Relaxed point defects in MgBe2P2 (P-3m1)

Each is one defect in a periodic cell, named by the atoms that it adds and removes. Nearby atoms may have rearranged, and its site needn't be the most stable one. Unless it was free, the lattice is the bulk crystal's, which may come from another functional.

One P vacancy (Be24Mg12P23, charge +3), relaxed in r2SCAN+rVV10:
59
Lattice="7.2783 0 -6.191 -3.6392 6.3032 -6.191 3.6392 6.3032 6.191" pbc="T T T"
Be 1.813 5.218 -8.521
Be 5.426 5.211 -8.492
Be 3.632 8.396 -8.181
P 3.598 4.191 -7.859
P 1.822 7.356 -7.904
P 5.439 7.355 -7.892
Mg 5.321 3.209 -6.307
Mg 3.617 6.246 -6.186
Mg -0.002 6.261 -6.204
Mg 5.516 9.461 -6.18
P 3.658 2.128 -4.552
P 1.817 5.246 -4.552
P 5.473 5.219 -4.58
P -0.029 8.423 -4.576
P 3.648 8.405 -4.601
P 5.495 11.581 -4.581
P -1.835 5.26 -4.549
P 7.299 8.408 -4.547
Be 0.031 4.192 -3.86
Be 3.633 4.211 -3.86
Be 1.845 7.34 -3.899
Be 5.476 7.38 -3.901
Be 3.616 10.496 -3.892
Be 7.279 10.493 -3.861
Be 5.114 0.858 -3.767
Be 7.287 4.622 -3.756
Be -1.465 7.149 -3.756
Be 3.634 8.401 -2.367
Be -0.005 2.105 -2.302
Be 3.616 2.144 -2.301
Be 9.145 5.245 -2.293
Be 1.805 5.265 -2.323
Be 5.431 5.268 -2.318
Be 0.025 8.421 -2.323
Be 7.269 8.387 -2.319
Be 1.834 11.556 -2.324
P 3.649 4.233 -1.669
P 7.278 4.183 -1.705
P 5.449 7.349 -1.687
P 1.814 7.356 -1.687
P 0.017 10.476 -1.664
P 3.637 10.496 -1.685
P 1.814 1.061 -1.612
P -0.011 4.193 -1.617
P 9.104 7.345 -1.614
Mg 1.944 3.249 -0.11
Mg 0.014 12.456 -0.107
Mg 5.421 3.193 0.011
Mg 0.038 6.325 -0.014
Mg 7.24 6.326 -0.014
Mg 3.648 6.354 -0.021
Mg 1.853 9.422 -0.022
Mg 5.416 9.438 -0.022
P 1.839 5.243 1.646
P 5.455 5.27 1.646
P 3.647 8.414 1.667
Be 3.659 4.211 2.338
Be 1.835 7.387 2.336
Be 5.432 7.351 2.348

One P vacancy (Be24Mg12P23, charge -3), loosely relaxed in r2SCAN+rVV10:
59
Lattice="7.2783 0 -6.191 -3.6392 6.3032 -6.191 3.6392 6.3032 6.191" pbc="T T T"
Be 1.834 5.325 -8.59
Be 3.708 8.463 -8.557
Be 5.441 5.237 -8.505
P 1.861 7.384 -7.891
P 3.623 4.19 -7.843
P 5.47 7.314 -7.759
Mg 1.834 3.147 -6.164
Mg 3.568 6.335 -6.208
Mg 7.241 6.257 -6.156
Mg 0.043 6.362 -6.237
Mg 1.77 9.381 -6.214
Mg 7.294 0.132 -6.08
Mg 5.572 3.111 -6.073
Mg 5.405 9.456 -6.141
P 3.617 2.146 -4.602
P 5.488 11.51 -4.574
P -1.804 5.208 -4.54
P 1.783 5.267 -4.529
P 5.399 5.303 -4.511
P -0.104 8.385 -4.509
P 3.564 8.411 -4.492
P 7.258 8.367 -4.531
Be 7.135 2.023 -4.416
Be -0.024 4.163 -3.904
Be 3.599 4.202 -3.896
Be 3.659 10.508 -3.889
Be 7.264 10.474 -3.891
Be 7.115 4.044 -3.814
Be -2.032 7.307 -3.819
Be 1.722 7.344 -3.834
Be 5.397 7.36 -3.848
Be -0.01 2.078 -2.362
Be 3.693 2.058 -2.423
Be 1.801 5.228 -2.304
Be 5.417 5.237 -2.305
Be 9.039 5.245 -2.305
Be -0.046 8.382 -2.287
Be 3.623 8.404 -2.281
Be 7.272 8.396 -2.306
Be 1.783 11.546 -2.316
P 1.829 1.037 -1.71
P -0.017 4.186 -1.687
P 3.594 4.157 -1.652
P 9.093 7.339 -1.693
P 7.24 4.245 -1.568
P 1.796 7.341 -1.622
P 5.436 7.343 -1.627
P -0.035 10.5 -1.643
P 3.634 10.517 -1.646
Mg 3.613 6.209 0.008
Mg 1.781 9.47 0.007
Mg 1.499 2.945 0.134
Mg 7.379 6.337 0.086
P 3.604 8.342 1.617
P 1.751 5.151 1.658
P 5.448 5.229 1.651
Be 3.603 4.168 2.319
Be 1.76 7.265 2.311
Be 5.471 7.358 2.256

One P vacancy (Be24Mg12P23, charge -1), relaxed in r2SCAN+rVV10:
59
Lattice="7.2783 0 -6.191 -3.6392 6.3032 -6.191 3.6392 6.3032 6.191" pbc="T T T"
Be 1.826 5.262 -8.488
Be 5.467 5.282 -8.514
Be 3.604 8.336 -8.525
P 3.655 4.197 -7.833
P 5.452 7.357 -7.793
P 1.789 7.335 -7.746
Mg 7.268 0.191 -6.189
Mg 5.682 3.068 -6.17
Mg 1.878 3.159 -6.199
Mg -0.036 6.325 -6.173
Mg 3.686 6.283 -6.168
Mg 5.454 9.492 -6.189
P 3.792 2.115 -4.558
P 1.856 5.267 -4.559
P -1.889 5.373 -4.55
P 5.524 5.183 -4.532
P -0.101 8.424 -4.525
P 3.648 8.436 -4.519
P 7.285 8.422 -4.55
P 5.521 11.65 -4.52
Be 7.298 3.952 -3.914
Be 3.68 4.198 -3.856
Be -0.013 4.269 -3.925
Be 5.482 7.328 -3.859
Be 1.777 7.361 -3.871
Be 3.665 10.546 -3.859
Be 7.286 10.527 -3.852
Be -1.992 7.442 -3.755
Be 5.548 1.074 -3.683
Be 0.002 2.106 -2.395
Be 9.066 5.241 -2.354
Be 3.653 2.093 -2.337
Be 1.824 5.246 -2.342
Be 5.465 5.221 -2.329
Be -0.034 8.418 -2.313
Be 3.632 8.412 -2.309
Be 7.276 8.416 -2.327
Be 1.805 11.565 -2.325
P 1.827 1.057 -1.725
P -0.009 4.221 -1.742
P 7.275 4.153 -1.689
P 5.452 7.338 -1.651
P 9.077 7.335 -1.709
P 1.802 7.356 -1.661
P -0.017 10.529 -1.651
P 3.624 4.187 -1.647
P 3.634 10.516 -1.645
Mg 1.607 3.042 0.027
Mg 5.439 3.154 0.008
Mg 0.006 6.278 -0.002
Mg 3.619 6.267 -0.015
Mg 7.299 6.293 -0.012
Mg 1.791 9.498 -0.013
P 1.8 5.182 1.623
P 5.477 5.255 1.634
P 3.664 8.408 1.597
Be 3.635 4.204 2.312
Be 1.804 7.318 2.286
Be 5.525 7.368 2.258

One P vacancy (Be24Mg12P23, charge +2, atomic moments summing to 0.3 μB), relaxed in r2SCAN+rVV10:
59
Lattice="7.2783 0 -6.191 -3.6392 6.3032 -6.191 3.6392 6.3032 6.191" pbc="T T T"
Be 1.818 5.23 -8.522
Be 5.442 5.23 -8.494
Be 3.633 8.395 -8.429
P 1.835 7.359 -7.895
P 5.433 7.367 -7.887
P 3.618 4.192 -7.848
Mg 5.384 3.181 -6.241
Mg -0.001 6.274 -6.194
Mg 3.627 6.28 -6.2
Mg 5.485 9.457 -6.196
P 5.477 5.228 -4.57
P -0.027 8.42 -4.565
P 3.639 8.415 -4.574
P 5.49 11.58 -4.567
P 3.666 2.119 -4.54
P -1.83 5.269 -4.535
P 1.817 5.251 -4.549
P 7.291 8.403 -4.546
Be 0.025 4.192 -3.863
Be 3.638 4.212 -3.868
Be 1.825 7.341 -3.884
Be 5.468 7.373 -3.888
Be 3.626 10.503 -3.883
Be 7.281 10.495 -3.866
Be 5.274 0.944 -3.804
Be 7.287 4.439 -3.796
Be -1.63 7.249 -3.796
Be 0 2.1 -2.311
Be 3.624 2.125 -2.306
Be 1.808 5.256 -2.313
Be 5.443 5.262 -2.325
Be 9.125 5.252 -2.299
Be 0.013 8.417 -2.324
Be 3.631 8.406 -2.346
Be 7.272 8.394 -2.312
Be 1.824 11.555 -2.318
P 3.642 4.219 -1.662
P 7.278 4.174 -1.705
P 5.448 7.347 -1.674
P 1.81 7.353 -1.672
P 0.007 10.491 -1.654
P 3.638 10.505 -1.671
P 1.82 1.054 -1.618
P -0.009 4.191 -1.621
P 9.1 7.351 -1.619
Mg 1.89 3.207 -0.052
Mg 5.443 3.171 -0.005
Mg 0.032 6.318 -0.005
Mg 3.646 6.326 -0.014
Mg 7.25 6.323 -0.003
Mg 1.835 9.441 -0.014
Mg 5.439 9.447 -0.015
Mg 0.009 12.523 -0.045
P 5.459 5.264 1.646
P 1.832 5.239 1.652
P 3.65 8.404 1.661
Be 3.657 4.209 2.33
Be 1.823 7.369 2.333
Be 5.444 7.351 2.34

One P vacancy (Be24Mg12P23, charge -2, atomic moments summing to 0.5 μB), loosely relaxed in r2SCAN+rVV10:
59
Lattice="7.2783 0 -6.191 -3.6392 6.3032 -6.191 3.6392 6.3032 6.191" pbc="T T T"
Be 1.824 5.323 -8.593
Be 5.425 5.244 -8.515
Be 3.643 8.539 -8.495
P 3.613 4.192 -7.855
P 1.858 7.382 -7.894
P 5.421 7.349 -7.821
Mg 1.837 3.141 -6.164
Mg 5.465 3.12 -6.185
Mg 0.05 6.346 -6.24
Mg 3.56 6.322 -6.212
Mg 7.24 6.267 -6.169
Mg 1.771 9.375 -6.202
Mg 7.262 0.114 -6.129
Mg 5.422 9.465 -6.13
P 3.65 2.146 -4.591
P 5.489 11.519 -4.572
P -1.812 5.226 -4.543
P 5.444 5.233 -4.517
P 1.783 5.258 -4.523
P -0.086 8.387 -4.514
P 3.583 8.387 -4.498
P 7.264 8.364 -4.545
Be 7.033 2.003 -4.378
Be -0.019 4.156 -3.899
Be 3.602 4.197 -3.891
Be -1.949 7.318 -3.862
Be 5.422 7.33 -3.855
Be 3.662 10.497 -3.89
Be 7.259 10.477 -3.904
Be 1.738 7.331 -3.829
Be 7.181 4.071 -3.696
Be -0.014 2.073 -2.363
Be 3.689 2.063 -2.407
Be 1.798 5.229 -2.292
Be 5.41 5.239 -2.295
Be 9.053 5.242 -2.297
Be -0.046 8.389 -2.287
Be 3.624 8.405 -2.285
Be 7.255 8.393 -2.319
Be 1.785 11.545 -2.315
P 1.83 1.04 -1.701
P -0.028 4.18 -1.668
P 9.08 7.342 -1.703
P 3.59 4.16 -1.646
P 1.789 7.34 -1.62
P 5.431 7.337 -1.636
P -0.032 10.497 -1.636
P 3.631 10.518 -1.649
P 7.24 4.278 -1.523
Mg 3.622 6.212 0.008
Mg 1.795 9.469 -0.002
Mg 1.566 2.958 0.106
Mg 7.364 6.349 0.102
P 3.613 8.34 1.621
P 1.754 5.136 1.667
P 5.45 5.226 1.655
Be 3.615 4.173 2.329
Be 1.767 7.266 2.296
Be 5.483 7.351 2.266

One P vacancy (Be24Mg12P23, charge -4, atomic moments summing to 0.4 μB), loosely relaxed in r2SCAN+rVV10:
59
Lattice="7.2783 0 -6.191 -3.6392 6.3032 -6.191 3.6392 6.3032 6.191" pbc="T T T"
Be 1.821 5.319 -8.586
Be 3.642 8.422 -8.63
Be 5.442 5.247 -8.51
P 3.622 4.189 -7.844
P 5.457 7.32 -7.778
P 1.818 7.36 -7.841
Mg 1.817 3.156 -6.158
Mg 7.232 6.24 -6.158
Mg 3.571 6.329 -6.211
Mg 0.022 6.372 -6.215
Mg 1.781 9.37 -6.207
Mg 5.392 9.438 -6.155
Mg 7.245 0.193 -6.013
Mg 5.597 3.034 -6.012
P 3.569 2.138 -4.601
P 5.456 11.467 -4.571
Be 7.228 2.077 -4.49
P -1.812 5.227 -4.541
P 1.789 5.269 -4.522
P 5.409 5.287 -4.51
P -0.033 8.39 -4.496
P 3.58 8.385 -4.489
P 7.254 8.367 -4.534
Be 7.17 4.026 -3.864
Be -0.026 4.188 -3.895
Be 3.6 4.188 -3.894
Be -2.017 7.367 -3.872
Be 3.655 10.482 -3.891
Be 7.255 10.479 -3.893
Be 1.767 7.35 -3.83
Be 5.408 7.347 -3.848
Be 3.676 2.043 -2.421
Be -0.02 2.078 -2.344
Be 1.793 5.218 -2.3
Be 5.426 5.228 -2.308
Be 9.034 5.249 -2.319
Be -0.046 8.383 -2.291
Be 3.618 8.396 -2.279
Be 7.268 8.396 -2.307
Be 1.775 11.547 -2.314
P 1.811 1.031 -1.709
P -0.028 4.183 -1.684
P 9.08 7.341 -1.7
P 3.596 4.155 -1.646
P 7.239 4.226 -1.589
P 1.798 7.331 -1.61
P 5.434 7.34 -1.624
P -0.043 10.502 -1.638
P 3.622 10.507 -1.642
Mg 3.617 6.224 0.021
Mg 1.773 9.48 0.016
Mg 7.386 6.33 0.087
Mg 1.547 2.976 0.155
P 5.451 5.226 1.65
P 3.592 8.371 1.623
P 1.791 5.211 1.652
Be 3.613 4.174 2.32
Be 1.783 7.299 2.296
Be 5.454 7.362 2.259

One Be vacancy (Be23Mg12P24, charge -2), loosely relaxed in r2SCAN+rVV10:
59
Lattice="7.2783 0 -6.191 -3.6392 6.3032 -6.191 3.6392 6.3032 6.191" pbc="T T T"
Be 1.788 5.272 -8.482
Be 5.485 5.27 -8.485
P 3.639 4.203 -7.841
P 1.741 7.31 -7.787
P 5.514 7.314 -7.796
Mg 3.647 6.394 -6.275
Mg 1.892 9.401 -6.274
Mg 5.376 9.419 -6.277
Mg 7.262 0.067 -6.168
Mg 5.524 3.132 -6.168
Mg 1.842 3.167 -6.198
Mg -0.018 6.317 -6.223
P 1.84 5.265 -4.554
P 7.279 8.413 -4.554
P 3.661 2.097 -4.54
P 7.286 2.105 -4.55
P -1.812 5.273 -4.54
P 5.471 5.256 -4.533
P 0.005 8.409 -4.532
P 3.648 8.409 -4.525
P 5.467 11.567 -4.53
Be 0.008 4.218 -3.899
Be 3.653 4.203 -3.879
Be 1.824 7.363 -3.882
Be 5.465 7.351 -3.883
Be 3.654 10.509 -3.881
Be 7.281 10.513 -3.879
Be 5.527 1.08 -3.782
Be 7.277 4.14 -3.792
Be -1.866 7.395 -3.787
Be -0.007 2.1 -2.353
Be 3.632 2.058 -2.297
Be 1.824 5.239 -2.327
Be 5.48 5.261 -2.295
Be 9.055 5.271 -2.295
Be -0.011 8.374 -2.291
Be 3.631 8.401 -2.309
Be 7.274 8.417 -2.327
Be 1.796 11.548 -2.328
P 1.777 1.039 -1.684
P 0.012 4.176 -1.682
P 3.63 4.182 -1.651
P 1.842 7.344 -1.656
P 5.443 7.375 -1.656
P 9.103 7.382 -1.685
P -0.018 10.509 -1.651
P 3.609 10.479 -1.656
P 7.269 4.269 -1.607
Mg 1.77 3.104 0.022
Mg -0.008 6.287 -0.038
Mg 3.641 6.276 -0.009
Mg 7.299 6.304 -0.039
Mg 1.794 9.469 -0.009
P 1.815 5.249 1.649
P 5.469 5.247 1.638
P 3.648 8.414 1.616
Be 3.643 4.2 2.31
Be 1.821 7.352 2.289
Be 5.474 7.352 2.291

One interstitial P atom (Be24Mg12P25, charge +1), loosely relaxed in r2SCAN+rVV10:
61
Lattice="7.2783 0 -6.191 -3.6392 6.3032 -6.191 3.6392 6.3032 6.191" pbc="T T T"
Be 5.459 5.263 -8.569
Be 1.753 5.201 -8.501
Be 3.741 8.371 -8.32
P 3.572 4.223 -7.908
P 1.827 7.34 -7.878
P 5.534 7.282 -7.732
Mg 5.375 3.672 -6.433
Mg 0.025 6.32 -6.18
Mg 3.601 6.311 -6.173
Mg 5.471 9.394 -6.194
Mg 7.241 12.434 -6.231
P 6.075 1.859 -5.177
P 1.857 5.241 -4.551
P 3.625 8.367 -4.561
P 3.611 2.111 -4.516
P -1.824 5.294 -4.549
P 5.501 5.312 -4.505
P 0.05 8.395 -4.519
P 7.312 8.418 -4.544
P 5.354 11.357 -4.524
P 7.784 2.451 -4.252
Be 0.033 4.224 -3.905
Be 1.861 7.311 -3.875
Be 5.472 7.384 -3.892
Be 7.279 10.502 -3.911
Be 5.122 0.674 -3.77
Be 3.69 4.213 -3.848
Be 7.411 4.488 -3.818
Be 3.578 10.393 -3.834
Be -1.661 7.3 -3.717
Be 0 2.096 -2.286
Be 3.622 2.107 -2.285
Be 5.482 5.24 -2.294
Be 1.849 5.276 -2.336
Be 9.132 5.271 -2.338
Be 0.042 8.383 -2.295
Be 3.646 8.385 -2.333
Be 7.29 8.388 -2.317
Be 1.819 11.544 -2.291
P 0.039 4.215 -1.691
P 1.853 7.346 -1.652
P 9.097 7.339 -1.712
P 5.47 7.352 -1.667
P -0.001 10.47 -1.656
P 1.802 1.037 -1.587
P 3.665 4.21 -1.649
P 7.313 4.218 -1.623
P 3.61 10.475 -1.619
Mg 1.91 3.249 -0.05
Mg 5.472 3.186 0.013
Mg 0.093 6.313 0.034
Mg 7.279 6.272 -0.018
Mg 3.701 6.362 0.002
Mg 1.843 9.432 0.013
Mg 5.45 9.438 -0.029
P 1.937 5.367 1.633
P 5.478 5.257 1.674
P 3.708 8.446 1.671
Be 3.675 4.214 2.316
Be 1.878 7.394 2.277
Be 5.428 7.315 2.424

One interstitial P atom (Be24Mg12P25, charge +3), loosely relaxed in r2SCAN+rVV10:
61
Lattice="7.2783 0 -6.191 -3.6392 6.3032 -6.191 3.6392 6.3032 6.191" pbc="T T T"
Be 1.796 5.254 -8.699
Be 5.393 5.31 -8.476
Be 3.607 8.469 -8.539
P 3.56 4.255 -7.872
P 1.834 7.395 -7.943
P 5.411 7.38 -7.834
Mg 0.907 5.751 -6.459
Mg 5.399 3.198 -6.189
Mg 7.256 6.351 -6.162
Mg 5.435 9.474 -6.208
Mg 3.763 6.326 -6.149
P -0.993 6.877 -5.77
P 7.27 2.153 -4.576
P -1.801 5.22 -4.574
P 0.002 8.432 -4.553
P 3.641 8.392 -4.58
P 7.299 8.475 -4.551
P 5.399 11.569 -4.621
P 3.653 2.095 -4.512
P 5.463 5.264 -4.517
P 1.927 5.206 -4.419
Be 3.611 10.471 -3.956
Be 5.468 1.05 -3.948
Be 7.257 4.251 -3.854
Be 1.863 7.328 -3.873
Be 5.467 7.383 -3.881
Be 7.156 10.547 -3.89
Be 0.079 4.193 -3.847
Be 3.692 4.181 -3.791
Be -1.947 7.497 -3.73
Be 3.613 8.35 -2.368
Be 3.618 2.122 -2.289
Be 5.417 5.257 -2.293
Be 9.041 5.285 -2.308
Be -0.053 8.384 -2.261
Be 7.213 8.441 -2.328
Be 1.788 11.523 -2.295
Be -0.115 2.156 -2.168
Be 1.781 5.26 -2.213
P 7.245 4.222 -1.653
P 5.409 7.344 -1.664
P 1.774 7.361 -1.658
P 3.599 10.422 -1.744
P -0.047 10.5 -1.684
P 3.599 4.19 -1.583
P -0.089 4.259 -1.641
P 8.998 7.391 -1.633
P 1.747 1.063 -1.529
Mg 5.484 3.147 -0.056
Mg 10.693 6.304 -0.055
Mg 1.699 3.384 0.017
Mg 3.601 6.325 0.008
Mg 7.208 6.299 -0.043
Mg 5.491 9.302 0.018
Mg 1.831 9.415 -0.049
P 5.418 5.235 1.669
P 1.775 5.34 1.668
P 3.693 8.388 1.773
Be 5.515 7.317 2.131
Be 3.534 4.335 2.329
Be 1.81 7.413 2.349

One interstitial P atom (Be24Mg12P25, charge -1), loosely relaxed in r2SCAN+rVV10:
61
Lattice="7.2783 0 -6.191 -3.6392 6.3032 -6.191 3.6392 6.3032 6.191" pbc="T T T"
P 3.625 7.744 -10.026
Be 1.738 5.199 -8.469
Be 5.488 5.208 -8.518
Be 3.625 8.329 -8.065
P 3.585 4.216 -7.887
P 1.7 7.256 -7.657
P 5.55 7.259 -7.67
Mg 5.171 3.168 -6.314
Mg 5.482 9.425 -6.175
Mg 1.81 9.462 -6.162
Mg 7.281 0.147 -6.083
Mg -0.068 6.258 -6.119
Mg 3.639 6.27 -6.149
P 7.289 2.839 -5.329
P 1.868 5.222 -4.562
P 3.687 2.037 -4.512
P -1.78 5.141 -4.547
P 5.428 5.367 -4.515
P -0.025 8.366 -4.467
P 3.601 8.388 -4.546
P 7.295 8.372 -4.531
P 5.388 11.423 -4.511
Be 7.306 4.444 -3.975
Be 0.064 4.16 -3.925
Be 3.691 4.173 -3.888
Be 1.823 7.322 -3.894
Be 5.419 7.398 -3.863
Be 3.58 10.422 -3.865
Be 7.28 10.45 -3.919
Be 5.313 0.792 -3.697
Be -1.683 7.12 -3.694
Be 1.805 5.236 -2.358
Be 0.011 2.092 -2.284
Be 3.645 2.081 -2.3
Be 5.482 5.267 -2.338
Be 9.108 5.253 -2.33
Be 3.618 8.376 -2.328
Be 7.275 8.387 -2.333
Be 1.815 11.535 -2.313
Be -0.015 8.418 -2.248
P 1.821 1.016 -1.669
P 0.021 4.194 -1.749
P 3.685 4.219 -1.683
P 7.284 4.185 -1.695
P 1.818 7.328 -1.661
P 9.088 7.335 -1.65
P 5.46 7.358 -1.637
P 3.595 10.449 -1.635
P -0.009 10.521 -1.602
Mg 2.124 3.173 -0.099
Mg 0.04 6.196 0.026
Mg 7.315 6.229 -0.005
Mg 3.656 6.341 -0.001
Mg 1.832 9.384 0.017
Mg 5.439 9.424 0.012
P 5.449 5.215 1.651
P 1.915 5.366 1.662
P 3.7 8.391 1.655
Be 5.482 7.315 2.317
Be 1.888 7.386 2.344
Be 3.625 4.188 2.375

One interstitial P atom (Be24Mg12P25, charge -3), loosely relaxed in r2SCAN+rVV10:
61
Lattice="7.2783 0 -6.191 -3.6392 6.3032 -6.191 3.6392 6.3032 6.191" pbc="T T T"
P 3.632 6.053 -10.484
Be 3.63 7.615 -9.109
Be 5.63 5.214 -8.487
Be 1.624 5.18 -8.37
P 3.612 4.225 -7.793
P 1.793 7.311 -7.818
P 5.478 7.342 -7.843
Mg 7.275 6.3 -6.188
Mg 3.678 6.362 -6.221
Mg 1.882 9.449 -6.228
Mg 5.365 9.486 -6.217
Mg 1.869 3.168 -6.147
Mg 5.455 3.213 -6.145
Mg 0.067 6.306 -6.127
P 7.317 2.568 -4.622
P 3.708 2.055 -4.525
P 2.047 5.216 -4.505
P 5.5 5.382 -4.524
P 3.558 8.341 -4.512
P 0.011 8.418 -4.508
P 7.231 8.461 -4.53
P -1.227 5.063 -4.425
P 4.881 11.245 -4.318
Be 5.344 0.688 -3.859
Be 3.816 4.202 -3.864
Be -1.724 7.057 -3.894
Be 1.817 7.298 -3.851
Be 5.413 7.426 -3.852
Be 0.427 4.085 -3.774
Be 7.317 4.461 -3.826
Be 6.782 10.438 -3.754
Be 3.216 10.29 -3.7
Be 0.059 2.152 -2.367
Be 3.699 2.128 -2.329
Be 1.883 5.276 -2.3
Be 5.503 5.318 -2.297
Be 9.05 5.356 -2.267
Be 3.586 8.389 -2.274
Be -0.035 8.465 -2.302
Be 7.235 8.486 -2.31
Be 1.762 11.575 -2.27
P 1.903 1.079 -1.678
P 9.065 7.481 -1.705
P 0.14 4.177 -1.586
P 3.699 4.228 -1.637
P 7.273 4.333 -1.602
P 1.786 7.368 -1.617
P 5.43 7.412 -1.624
P -0.066 10.586 -1.59
P 3.482 10.416 -1.524
Mg 0.006 0.5 -0.267
Mg 3.632 6.338 0.02
Mg 7.268 6.278 0.021
Mg 1.886 3.237 0.096
Mg 1.723 9.604 0.148
P 5.322 5.214 1.684
P 1.843 5.439 1.69
P 3.756 8.404 1.658
Be 5.502 7.295 2.306
Be 1.88 7.504 2.287
Be 3.54 4.236 2.371

One interstitial P atom (Be24Mg12P25, charge +2, atomic moments summing to 0.5 μB), loosely relaxed in r2SCAN+rVV10:
61
Lattice="7.2783 0 -6.191 -3.6392 6.3032 -6.191 3.6392 6.3032 6.191" pbc="T T T"
Be 1.808 5.254 -8.66
Be 3.608 8.461 -8.508
Be 5.396 5.296 -8.446
P 1.826 7.391 -7.92
P 3.567 4.237 -7.848
P 5.421 7.378 -7.807
Mg 0.786 5.816 -6.418
Mg 5.411 3.185 -6.195
Mg 7.269 6.333 -6.158
Mg 5.442 9.478 -6.192
Mg 3.729 6.322 -6.149
P -1.112 6.944 -5.751
P 3.642 8.4 -4.568
P 5.431 11.574 -4.604
P 3.65 2.1 -4.546
P 7.245 2.165 -4.536
P -1.8 5.199 -4.504
P 5.465 5.266 -4.521
P 0.042 8.436 -4.484
P 7.287 8.454 -4.545
P 1.922 5.205 -4.43
Be 3.622 10.493 -3.952
Be 5.452 1.058 -3.93
Be 0.064 4.184 -3.855
Be 1.866 7.329 -3.856
Be 5.463 7.378 -3.883
Be 7.198 10.535 -3.871
Be 3.696 4.173 -3.819
Be 7.259 4.25 -3.842
Be -1.947 7.469 -3.721
Be 3.618 8.358 -2.353
Be -0.091 2.144 -2.277
Be 3.607 2.113 -2.318
Be 5.42 5.253 -2.297
Be 9.052 5.28 -2.306
Be 7.223 8.429 -2.327
Be 1.789 11.539 -2.328
Be 1.782 5.259 -2.219
Be -0.041 8.408 -2.234
P 1.733 1.079 -1.727
P 5.418 7.341 -1.665
P 9.022 7.389 -1.656
P 3.602 10.437 -1.742
P -0.035 10.522 -1.652
P -0.074 4.238 -1.644
P 3.604 4.186 -1.604
P 7.249 4.224 -1.639
P 1.786 7.359 -1.642
Mg 10.743 6.341 -0.056
Mg 5.461 3.153 -0.036
Mg 1.705 3.314 0.003
Mg 3.609 6.312 -0.001
Mg 7.228 6.307 -0.033
Mg 5.485 9.33 -0.003
Mg 1.83 9.433 -0.032
P 5.428 5.235 1.637
P 1.794 5.303 1.667
P 3.65 8.407 1.671
Be 5.472 7.338 2.14
Be 3.57 4.292 2.343
Be 1.812 7.392 2.318

One interstitial P atom (Be24Mg12P25, charge -2, atomic moments summing to 0.4 μB), loosely relaxed in r2SCAN+rVV10:
61
Lattice="7.2783 0 -6.191 -3.6392 6.3032 -6.191 3.6392 6.3032 6.191" pbc="T T T"
P 3.997 5.696 -10.48
Be 3.727 7.329 -9.122
Be 1.619 5.209 -8.433
Be 5.655 5.245 -8.427
P 1.844 7.322 -7.877
P 3.588 4.196 -7.768
P 5.501 7.344 -7.834
Mg 0.123 6.411 -6.261
Mg 7.269 6.309 -6.165
Mg 3.652 6.356 -6.202
Mg 5.35 9.489 -6.225
Mg 1.814 3.178 -6.143
Mg 5.427 3.184 -6.143
P 7.266 2.334 -4.584
P 3.65 2.112 -4.524
P 1.919 5.239 -4.487
P 5.46 5.337 -4.538
P 3.587 8.385 -4.516
P 7.233 8.422 -4.538
P 0.09 8.537 -4.522
P -1.134 5.338 -4.444
P 5.044 11.435 -4.422
Be 5.447 0.961 -3.939
Be 3.712 4.228 -3.855
Be -1.595 7.382 -3.875
Be 5.418 7.391 -3.855
Be 7.248 4.301 -3.835
Be 1.834 7.336 -3.825
Be 3.353 10.44 -3.764
Be 0.294 4.07 -3.671
Be 6.738 10.315 -3.698
Be 0.015 2.113 -2.318
Be 3.687 2.125 -2.333
Be 1.856 5.271 -2.27
Be 5.47 5.301 -2.299
Be 9.031 5.322 -2.272
Be 3.573 8.408 -2.279
Be 7.209 8.446 -2.289
Be 0.007 8.472 -2.3
Be 1.754 11.584 -2.283
P 1.87 1.076 -1.651
P 9.035 7.447 -1.688
P 3.669 4.218 -1.628
P 7.256 4.296 -1.627
P 1.784 7.37 -1.602
P 5.393 7.397 -1.627
P 3.494 10.451 -1.559
P -0.061 10.564 -1.595
P 0.105 4.147 -1.522
Mg -0.076 0.315 -0.256
Mg 5.547 3.159 -0.072
Mg 3.595 6.318 0.027
Mg 7.201 6.298 -0.023
Mg 1.865 3.17 0.096
Mg 1.763 9.676 0.203
P 5.347 5.281 1.674
P 1.797 5.354 1.686
P 3.682 8.403 1.684
Be 5.478 7.347 2.329
Be 1.819 7.438 2.309
Be 3.579 4.292 2.362

One interstitial Mg atom (Be24Mg13P24, charge +2), loosely relaxed in r2SCAN+rVV10:
61
Lattice="7.2783 0 -6.191 -3.6392 6.3032 -6.191 3.6392 6.3032 6.191" pbc="T T T"
Mg 3.639 6.304 -9.307
Be 1.663 5.17 -8.431
Be 5.599 5.162 -8.43
Be 3.63 8.574 -8.433
P 3.624 4.188 -7.882
P 1.801 7.363 -7.881
P 5.463 7.35 -7.878
Mg 5.459 3.153 -6.209
Mg -0.001 6.303 -6.209
Mg 5.458 9.456 -6.209
Mg 3.642 6.306 -6.106
P 3.586 2.146 -4.589
P 5.472 5.25 -4.566
P 1.816 5.257 -4.568
P 7.281 8.338 -4.59
P 0.074 8.442 -4.587
P 3.652 8.419 -4.567
P 7.292 2.121 -4.538
P -1.8 5.245 -4.538
P 5.452 11.559 -4.54
Be 5.319 1.142 -3.987
Be -1.665 7.437 -3.987
Be 7.287 10.339 -3.987
Be 0.035 4.178 -3.86
Be 3.642 4.226 -3.895
Be 7.293 4.242 -3.86
Be 1.846 7.347 -3.896
Be 5.447 7.345 -3.895
Be 3.609 10.498 -3.863
Be 3.604 2.126 -2.37
Be 0.028 8.413 -2.367
Be 7.263 8.368 -2.37
Be -0.004 2.079 -2.333
Be 1.836 5.258 -2.343
Be 5.437 5.27 -2.343
Be 9.109 5.263 -2.334
Be 3.625 8.38 -2.342
Be 1.792 11.564 -2.333
P 1.822 1.048 -1.661
P 3.642 4.2 -1.679
P 1.808 7.339 -1.679
P 5.444 7.361 -1.679
P 9.083 7.358 -1.663
P -0.014 10.492 -1.662
P 0.054 4.158 -1.639
P 7.274 4.272 -1.639
P 3.563 10.468 -1.642
Mg 1.876 3.161 -0.017
Mg 5.477 3.207 -0.018
Mg 0.039 6.259 -0.019
Mg 3.639 6.304 -0.019
Mg 7.24 6.349 -0.018
Mg 1.8 9.402 -0.019
Mg 5.401 9.447 -0.02
P 1.835 5.248 1.641
P 5.469 5.271 1.642
P 3.635 8.406 1.642
Be 3.653 4.227 2.304
Be 1.839 7.339 2.305
Be 5.442 7.351 2.305
Mg 3.635 6.302 6.07
